Relaxed structures from a DFT study of the bcc Mo(110) / CsCl-type OsSi(110) junction

They can include metastable forms and reference structures, such as a clean host or a free molecule. Learned potentials proposed many of the starting structures, and made any amorphous part.

The stack (55 Mo, 30 Os and 30 Si atoms), relaxed in r2SCAN under constraints:
115
Lattice="5.1551 0 0 0 14.5808 0 0 0 33" pbc="T T F"
Mo 1.406 0.663 6.5
Mo 4.218 1.988 6.5
Mo 1.875 3.314 6.5
Mo 4.686 4.639 6.5
Mo 2.343 5.965 6.5
Mo 0 7.29 6.5
Mo 2.812 8.616 6.5
Mo 0.469 9.941 6.5
Mo 3.281 11.267 6.5
Mo 0.937 12.592 6.5
Mo 3.749 13.918 6.5
Mo 0 0 8.755
Mo 2.812 1.326 8.755
Mo 0.469 2.651 8.755
Mo 3.281 3.977 8.755
Mo 0.937 5.302 8.755
Mo 3.749 6.628 8.755
Mo 1.406 7.953 8.755
Mo 4.218 9.279 8.755
Mo 1.875 10.604 8.755
Mo 4.686 11.93 8.755
Mo 2.343 13.255 8.755
Mo 1.394 0.668 11.002
Mo 4.21 1.993 11
Mo 1.875 3.314 11.01
Mo 4.695 4.635 11
Mo 2.355 5.959 11.002
Mo 0.012 7.291 11.001
Mo 2.818 8.617 11.014
Mo 0.474 9.942 11.009
Mo 3.275 11.266 11.009
Mo 0.931 12.591 11.014
Mo 3.737 13.917 11.001
Mo 5.101 0.006 13.229
Mo 2.793 1.324 13.244
Mo 0.957 5.303 13.244
Mo 3.804 6.621 13.229
Mo 1.469 7.95 13.238
Mo 2.281 13.258 13.238
Mo 0.467 2.652 13.268
Mo 3.284 3.974 13.268
Mo 4.244 9.275 13.259
Mo 1.874 10.604 13.263
Mo 4.66 11.933 13.259
Mo 1.318 0.705 15.538
Mo 4.156 1.965 15.504
Mo 1.876 3.313 15.509
Mo 4.751 4.663 15.504
Mo 2.433 5.921 15.538
Mo 0.152 7.362 15.465
Mo 2.93 8.534 15.511
Mo 0.558 9.987 15.504
Mo 3.19 11.221 15.503
Mo 0.819 12.673 15.512
Mo 3.598 13.846 15.466
Si 0.264 2.173 17.743
Si 3.49 4.448 17.742
Os 4.33 6.877 17.801
Si 1.805 7.039 17.767
Si 5.11 9.253 17.786
Si 3.801 11.949 17.785
Si 1.949 14.164 17.767
Os 4.579 14.325 17.801
Os 2.731 2.079 17.853
Os 1.022 4.543 17.853
Os 2.652 9.446 17.902
Os 1.104 11.758 17.902
Si 3.645 0.888 19.847
Os 4.455 3.311 19.844
Si 0.109 5.734 19.847
Os 0.947 8.143 19.83
Si 3.546 8.155 19.832
Si 0.209 13.048 19.833
Os 2.808 13.059 19.83
Os 1.061 0.889 19.885
Si 1.877 3.311 19.857
Os 2.694 5.733 19.885
Si 1.878 10.602 19.921
Os 4.455 10.601 19.868
Si 0.166 2.096 21.904
Os 2.752 2.107 21.922
Os 1.002 4.515 21.922
Si 3.588 4.526 21.904
Si 1.856 6.944 21.907
Os 4.441 6.956 21.914
Si 0.14 9.379 21.908
Os 2.716 9.371 21.903
Os 1.039 11.831 21.903
Si 3.615 11.823 21.908
Os 4.469 14.246 21.915
Si 1.899 14.259 21.907
Os 1.018 0.88 23.949
Si 3.596 0.88 23.949
Si 1.878 3.311 23.949
Os 4.455 3.311 23.949
Si 0.159 5.741 23.949
Os 2.737 5.741 23.949
Os 1.018 8.171 23.949
Si 3.596 8.171 23.949
Si 1.878 10.601 23.949
Os 4.455 10.601 23.949
Si 0.159 13.031 23.949
Os 2.737 13.031 23.949
Si 0.159 2.096 25.999
Os 2.737 2.096 25.999
Os 1.018 4.526 25.999
Si 3.596 4.526 25.999
Si 1.878 6.956 25.999
Os 4.455 6.956 25.999
Si 0.159 9.386 25.999
Os 2.737 9.386 25.999
Os 1.018 11.816 25.999
Si 3.596 11.816 25.999
Si 1.878 14.246 25.999
Os 4.455 14.246 25.999

The stack (55 Mo, 30 Os and 30 Si atoms), relaxed in r2SCAN under constraints:
115
Lattice="5.1551 0 0 0 14.5808 0 0 0 33" pbc="T T F"
Mo 1.406 0.663 6.5
Mo 4.218 1.988 6.5
Mo 1.875 3.314 6.5
Mo 4.686 4.639 6.5
Mo 2.343 5.965 6.5
Mo 0 7.29 6.5
Mo 2.812 8.616 6.5
Mo 0.469 9.941 6.5
Mo 3.281 11.267 6.5
Mo 0.937 12.592 6.5
Mo 3.749 13.918 6.5
Mo 0 0 8.755
Mo 2.812 1.326 8.755
Mo 0.469 2.651 8.755
Mo 3.281 3.977 8.755
Mo 0.937 5.302 8.755
Mo 3.749 6.628 8.755
Mo 1.406 7.953 8.755
Mo 4.218 9.279 8.755
Mo 1.875 10.604 8.755
Mo 4.686 11.93 8.755
Mo 2.343 13.255 8.755
Mo 1.418 0.663 11.012
Mo 4.219 1.983 11
Mo 1.865 3.319 11.006
Mo 4.671 4.64 11.009
Mo 2.325 5.973 11.003
Mo 5.144 7.291 11.005
Mo 2.811 8.619 11.009
Mo 0.475 9.936 11.002
Mo 3.29 11.263 11.003
Mo 0.949 12.594 10.999
Mo 3.758 13.917 11.014
Mo 3.241 3.976 13.233
Mo 3.726 6.634 13.24
Mo 1.885 10.605 13.246
Mo 4.74 11.925 13.233
Mo 2.402 13.252 13.242
Mo 2.806 1.331 13.25
Mo 0.455 2.65 13.256
Mo 0.897 5.296 13.252
Mo 1.395 7.955 13.276
Mo 4.212 9.283 13.267
Mo 0.023 14.577 13.265
Mo 1.517 0.701 15.537
Mo 4.139 1.945 15.473
Mo 4.533 4.583 15.451
Mo 2.253 6.011 15.535
Mo 5.06 7.257 15.497
Mo 2.791 8.617 15.514
Mo 0.508 9.964 15.514
Mo 3.349 11.234 15.539
Mo 1.078 12.661 15.468
Mo 3.864 13.844 15.51
Mo 1.758 3.375 15.552
Os 0.292 2.493 17.613
Si 2.762 2.465 17.698
Si 1.164 7.562 17.708
Si 2.936 5.078 17.771
Os 0.282 5.25 17.767
Si 4.386 9.828 17.765
Os 0.064 12.228 17.814
Si 2.712 12.373 17.761
Si 0.891 14.574 17.818
Os 3.569 0.222 17.937
Os 3.605 7.485 17.874
Os 1.905 9.907 17.866
Si 1.107 3.738 19.706
Os 3.69 3.718 19.666
Os 1.869 13.429 19.83
Si 2.733 1.299 19.95
Os 1.986 6.147 19.902
Si 4.542 6.215 19.86
Os 0.224 8.599 19.868
Si 2.76 8.624 19.879
Si 1.013 11.046 19.862
Os 3.619 11.022 19.906
Si 4.449 13.449 19.873
Os 0.162 1.248 19.991
Si 1.045 0.068 21.944
Os 3.59 0.057 21.947
Si 4.505 2.536 21.916
Os 1.954 2.566 21.882
Os 0.195 4.926 21.877
Si 2.823 4.936 21.879
Si 1.077 7.378 21.913
Os 3.654 7.39 21.93
Os 1.913 9.803 21.936
Si 4.494 9.804 21.918
Os 0.199 12.238 21.926
Si 2.761 12.23 21.925
Os 0.201 1.296 23.957
Si 2.779 1.296 23.957
Si 1.061 3.727 23.957
Os 3.638 3.727 23.957
Os 1.92 6.157 23.957
Si 4.497 6.157 23.957
Os 0.201 8.587 23.957
Si 2.779 8.587 23.957
Si 1.061 11.017 23.957
Os 3.638 11.017 23.957
Os 1.92 13.447 23.957
Si 4.497 13.447 23.957
Si 1.061 0.081 26.008
Os 3.638 0.081 26.008
Os 1.92 2.512 26.008
Si 4.497 2.512 26.008
Os 0.201 4.942 26.008
Si 2.779 4.942 26.008
Si 1.061 7.372 26.008
Os 3.638 7.372 26.008
Os 1.92 9.802 26.008
Si 4.497 9.802 26.008
Os 0.201 12.232 26.008
Si 2.779 12.232 26.008

The stack (55 Mo, 30 Os and 30 Si atoms), relaxed in r2SCAN under constraints:
115
Lattice="5.1551 0 0 0 14.5808 0 0 0 33" pbc="T T F"
Mo 1.406 0.663 6.5
Mo 4.218 1.988 6.5
Mo 1.875 3.314 6.5
Mo 4.686 4.639 6.5
Mo 2.343 5.965 6.5
Mo 0 7.29 6.5
Mo 2.812 8.616 6.5
Mo 0.469 9.941 6.5
Mo 3.281 11.267 6.5
Mo 0.937 12.592 6.5
Mo 3.749 13.918 6.5
Mo 0 0 8.755
Mo 2.812 1.326 8.755
Mo 0.469 2.651 8.755
Mo 3.281 3.977 8.755
Mo 0.937 5.302 8.755
Mo 3.749 6.628 8.755
Mo 1.406 7.953 8.755
Mo 4.218 9.279 8.755
Mo 1.875 10.604 8.755
Mo 4.686 11.93 8.755
Mo 2.343 13.255 8.755
Mo 1.417 0.665 11.014
Mo 4.226 1.99 11.013
Mo 1.875 3.314 11.026
Mo 4.677 4.638 11.014
Mo 2.332 5.963 11.016
Mo 5.142 7.28 11.003
Mo 2.8 8.622 10.993
Mo 0.464 9.937 10.997
Mo 3.285 11.272 10.998
Mo 0.948 12.586 10.992
Mo 3.762 13.928 11.003
Mo 3.682 6.643 13.229
Mo 1.361 7.96 13.236
Mo 4.206 9.283 13.227
Mo 4.697 11.927 13.229
Mo 2.386 13.249 13.236
Mo 0.066 14.566 13.227
Mo 2.866 1.326 13.283
Mo 0.483 2.652 13.284
Mo 3.264 3.976 13.286
Mo 0.884 5.302 13.286
Mo 1.874 10.605 13.257
Mo 1.563 0.629 15.432
Mo 2.189 6.008 15.441
Mo 4.335 1.932 15.494
Mo 4.569 4.691 15.493
Mo 5.005 7.294 15.518
Mo 2.753 8.665 15.519
Mo 0.444 9.941 15.469
Mo 3.3 11.269 15.469
Mo 0.998 12.551 15.519
Mo 3.899 13.912 15.524
Mo 1.884 3.318 15.667
Si 3.436 0.879 17.73
Si 0.276 5.711 17.73
Si 1.859 10.585 17.67
Os 1.053 8.147 17.791
Si 3.665 8.107 17.834
Os 4.431 10.576 17.842
Si 0.036 13.037 17.836
Os 2.665 13.013 17.796
Os 0.924 0.946 17.908
Os 4.426 3.289 17.873
Os 2.779 5.62 17.917
Si 1.841 3.283 18.079
Si 1.894 6.945 19.836
Si 0.171 9.352 19.844
Os 0.973 11.779 19.849
Si 3.538 11.801 19.846
Si 1.813 14.208 19.835
Si 0.084 2.088 19.918
Os 2.711 2.052 19.934
Os 0.99 4.519 19.938
Si 3.619 4.481 19.923
Os 4.483 6.942 19.855
Os 2.736 9.375 19.851
Os 4.381 14.213 19.86
Os 0.977 0.843 21.93
Os 2.73 5.733 21.929
Os 1.009 8.157 21.921
Si 3.582 8.159 21.909
Si 1.854 10.577 21.92
Os 4.432 10.578 21.929
Si 0.125 12.996 21.909
Os 2.698 12.998 21.922
Si 3.567 0.83 21.961
Si 1.852 3.286 21.953
Os 4.429 3.286 21.957
Si 0.139 5.744 21.962
Si 0.135 2.072 23.971
Os 2.712 2.072 23.971
Os 0.994 4.502 23.971
Si 3.572 4.502 23.971
Si 1.853 6.932 23.971
Os 4.431 6.932 23.971
Si 0.135 9.363 23.971
Os 2.712 9.363 23.971
Os 0.994 11.793 23.971
Si 3.572 11.793 23.971
Si 1.853 14.223 23.971
Os 4.431 14.223 23.971
Os 0.994 0.857 26.021
Si 3.572 0.857 26.021
Si 1.853 3.287 26.021
Os 4.431 3.287 26.021
Si 0.135 5.717 26.021
Os 2.712 5.717 26.021
Os 0.994 8.147 26.021
Si 3.572 8.147 26.021
Si 1.853 10.578 26.021
Os 4.431 10.578 26.021
Si 0.135 13.008 26.021
Os 2.712 13.008 26.021

The stack (54 Mo, 30 Os and 30 Si atoms), relaxed in r2SCAN under constraints:
114
Lattice="5.1551 0 0 0 14.5808 0 0 0 33" pbc="T T F"
Mo 1.406 0.663 6.5
Mo 4.218 1.988 6.5
Mo 1.875 3.314 6.5
Mo 4.686 4.639 6.5
Mo 2.343 5.965 6.5
Mo 0 7.29 6.5
Mo 2.812 8.616 6.5
Mo 0.469 9.941 6.5
Mo 3.281 11.267 6.5
Mo 0.937 12.592 6.5
Mo 3.749 13.918 6.5
Mo 0 0 8.755
Mo 2.812 1.326 8.755
Mo 0.469 2.651 8.755
Mo 3.281 3.977 8.755
Mo 0.937 5.302 8.755
Mo 3.749 6.628 8.755
Mo 1.406 7.953 8.755
Mo 4.218 9.279 8.755
Mo 1.875 10.604 8.755
Mo 4.686 11.93 8.755
Mo 2.343 13.255 8.755
Mo 1.42 0.662 11.003
Mo 4.242 2 11.01
Mo 1.907 3.317 10.999
Mo 4.711 4.644 11.018
Mo 2.343 5.965 11.027
Mo 5.131 7.286 11.018
Mo 2.78 8.613 10.999
Mo 0.444 9.93 11.01
Mo 3.267 11.268 11.003
Mo 0.93 12.583 10.995
Mo 3.757 13.928 10.995
Mo 0.054 0.001 13.225
Mo 0.545 2.664 13.243
Mo 4.142 9.266 13.243
Mo 4.632 11.929 13.225
Mo 2.343 13.255 13.239
Mo 2.884 1.339 13.255
Mo 3.33 4.005 13.265
Mo 0.977 5.318 13.289
Mo 3.71 6.612 13.289
Mo 1.357 7.925 13.266
Mo 1.803 10.591 13.255
Mo 1.54 0.686 15.429
Mo 3.147 11.244 15.428
Mo 4.389 1.994 15.464
Mo 2.128 3.401 15.486
Mo 4.908 4.638 15.52
Mo 4.933 7.29 15.52
Mo 2.559 8.53 15.488
Mo 0.297 9.936 15.464
Mo 0.857 12.548 15.503
Mo 3.83 13.964 15.504
Si 3.088 1.144 17.641
Si 1.594 10.779 17.641
Os 2.341 5.961 17.662
Os 2.341 13.251 17.725
Os 0.541 1.133 17.812
Os 3.97 3.498 17.806
Si 1.301 3.571 17.79
Si 4.919 5.961 17.781
Si 3.38 8.348 17.792
Os 0.712 8.425 17.806
Os 4.138 10.786 17.812
Si 4.917 13.25 17.802
Si 3.133 4.773 19.733
Si 1.549 7.148 19.733
Os 2.276 2.296 19.822
Si 4.852 2.324 19.818
Os 0.595 4.757 19.797
Os 4.088 7.163 19.797
Os 2.405 9.624 19.823
Si 4.985 9.596 19.818
Os 0.652 12.037 19.794
Si 3.204 12.038 19.78
Si 1.478 14.463 19.779
Os 4.029 14.463 19.795
Os 4.052 3.532 21.843
Os 2.341 5.96 21.83
Os 0.629 8.388 21.843
Si 4.918 13.251 21.837
Os 0.597 1.088 21.863
Si 3.18 1.101 21.855
Si 1.475 3.522 21.853
Si 4.918 5.96 21.873
Si 3.206 8.398 21.853
Si 1.501 10.82 21.855
Os 4.085 10.833 21.863
Os 2.34 13.25 21.853
Os 2.341 2.315 23.888
Si 4.918 2.315 23.888
Os 0.622 4.745 23.888
Si 3.2 4.745 23.888
Si 1.481 7.175 23.888
Os 4.059 7.175 23.888
Os 2.341 9.605 23.888
Si 4.918 9.605 23.888
Os 0.622 12.035 23.888
Si 3.2 12.035 23.888
Si 1.481 14.466 23.888
Os 4.059 14.466 23.888
Os 0.622 1.1 25.938
Si 3.2 1.1 25.938
Si 1.481 3.53 25.938
Os 4.059 3.53 25.938
Os 2.341 5.96 25.938
Si 4.918 5.96 25.938
Os 0.622 8.39 25.938
Si 3.2 8.39 25.938
Si 1.481 10.82 25.938
Os 4.059 10.82 25.938
Os 2.341 13.251 25.938
Si 4.918 13.251 25.938

One of the parted halves (55 Mo atoms), relaxed in r2SCAN with the first 22 atoms held:
55
Lattice="5.1551 0 0 0 14.5808 0 0 0 33" pbc="T T F"
Mo 1.406 0.663 6.5
Mo 4.218 1.988 6.5
Mo 1.875 3.314 6.5
Mo 4.686 4.639 6.5
Mo 2.343 5.965 6.5
Mo 0 7.29 6.5
Mo 2.812 8.616 6.5
Mo 0.469 9.941 6.5
Mo 3.281 11.267 6.5
Mo 0.937 12.592 6.5
Mo 3.749 13.918 6.5
Mo 0 0 8.755
Mo 2.812 1.326 8.755
Mo 0.469 2.651 8.755
Mo 3.281 3.977 8.755
Mo 0.937 5.302 8.755
Mo 3.749 6.628 8.755
Mo 1.406 7.953 8.755
Mo 4.218 9.279 8.755
Mo 1.875 10.604 8.755
Mo 4.686 11.93 8.755
Mo 2.343 13.255 8.755
Mo 1.406 0.663 11.007
Mo 4.218 1.988 11.007
Mo 1.874 3.314 11.007
Mo 4.686 4.639 11.008
Mo 2.343 5.965 11.008
Mo 0 7.29 11.007
Mo 2.812 8.616 11.008
Mo 0.468 9.941 11.007
Mo 3.28 11.267 11.007
Mo 0.937 12.592 11.007
Mo 3.749 13.918 11.007
Mo 0 0 13.266
Mo 2.812 1.326 13.266
Mo 0.469 2.651 13.266
Mo 3.281 3.976 13.266
Mo 0.937 5.302 13.266
Mo 3.749 6.628 13.266
Mo 1.406 7.953 13.266
Mo 4.218 9.279 13.266
Mo 1.874 10.604 13.266
Mo 4.686 11.93 13.266
Mo 2.343 13.255 13.266
Mo 1.406 0.663 15.426
Mo 4.218 1.989 15.426
Mo 1.874 3.314 15.426
Mo 4.686 4.639 15.426
Mo 2.343 5.966 15.426
Mo 5.155 7.29 15.426
Mo 2.811 8.616 15.426
Mo 0.468 9.941 15.426
Mo 3.28 11.267 15.426
Mo 0.937 12.593 15.426
Mo 3.749 13.918 15.426

One of the parted halves (30 Os and 30 Si atoms), relaxed in r2SCAN with the first 24 atoms held:
60
Lattice="5.1551 0 0 0 14.5808 0 0 0 33" pbc="T T F"
Os 1.018 0.88 23.949
Si 3.596 0.88 23.949
Si 1.878 3.311 23.949
Os 4.455 3.311 23.949
Si 0.159 5.741 23.949
Os 2.737 5.741 23.949
Os 1.018 8.171 23.949
Si 3.596 8.171 23.949
Si 1.878 10.601 23.949
Os 4.455 10.601 23.949
Si 0.159 13.031 23.949
Os 2.737 13.031 23.949
Si 0.159 2.096 25.999
Os 2.737 2.096 25.999
Os 1.018 4.526 25.999
Si 3.596 4.526 25.999
Si 1.878 6.956 25.999
Os 4.455 6.956 25.999
Si 0.159 9.386 25.999
Os 2.737 9.386 25.999
Os 1.018 11.816 25.999
Si 3.596 11.816 25.999
Si 1.878 14.246 25.999
Os 4.455 14.246 25.999
Si 0.159 2.096 17.767
Si 3.597 4.526 17.767
Si 1.878 6.956 17.767
Si 0.161 9.386 17.767
Si 3.595 11.817 17.767
Si 1.88 14.246 17.767
Os 2.737 2.096 17.894
Os 1.019 4.524 17.893
Os 4.457 6.956 17.893
Os 2.739 9.385 17.894
Os 1.018 11.816 17.893
Os 4.458 14.246 17.893
Si 3.596 0.881 19.82
Si 1.878 3.311 19.821
Si 0.16 5.741 19.82
Si 3.597 8.171 19.821
Si 1.878 10.601 19.82
Si 0.16 13.031 19.82
Os 1.018 0.882 19.902
Os 4.455 3.312 19.902
Os 2.736 5.743 19.901
Os 1.018 8.173 19.901
Os 4.455 10.603 19.902
Os 2.736 13.033 19.901
Si 0.16 2.096 21.905
Os 2.737 2.096 21.917
Os 1.019 4.526 21.916
Si 3.596 4.526 21.905
Si 1.878 6.956 21.905
Os 4.456 6.956 21.916
Si 0.16 9.386 21.905
Os 2.737 9.385 21.917
Os 1.019 11.816 21.917
Si 3.596 11.817 21.905
Si 1.878 14.247 21.905
Os 4.455 14.246 21.916
